Relaxed crystal structures

Ba2LuBiO6 (Fm-3m), relaxed in PBE:
{"group": "Fm-3m", "cell": {"a": 8.614}, "sites": [["Ba", "8c", 0.25, 0.25, 0.25], ["Lu", "4b", 0.5, 0.5, 0.5], ["Bi", "4a", 0, 0, 0], ["O", "24e", 0.246, 0, 0]]}

Ba2CdTeO6 (R-3), relaxed in PBE:
{"group": "R-3", "cell": {"a": 6.012, "c": 14.558}, "sites": [["Ba", "6c", 0, 0, 0.2496], ["Cd", "3b", 0, 0, 0.5], ["Te", "3a", 0, 0, 0], ["O", "18f", 0.1933, 0.3048, 0.0776]]}

BaPdO3 (P63/mmc), relaxed in PBE:
{"group": "P6_3/mmc", "cell": {"a": 5.742, "c": 5.344}, "sites": [["Ba", "2d", "1/3", "2/3", 0.75], ["Pd", "2a", 0, 0, 0], ["O", "6h", 0.154, 0.308, 0.25]]}

Ba2LuBiO6 (I4/m), relaxed in PBE:
{"group": "I4/m", "cell": {"a": 6.063, "c": 8.663}, "sites": [["Ba", "4d", 0, 0.5, 0.25], ["Lu", "2b", 0, 0, 0.5], ["Bi", "2a", 0, 0, 0], ["O", "4e", 0, 0, 0.2462], ["O", "8h", 0.2842, 0.2071, 0]]}
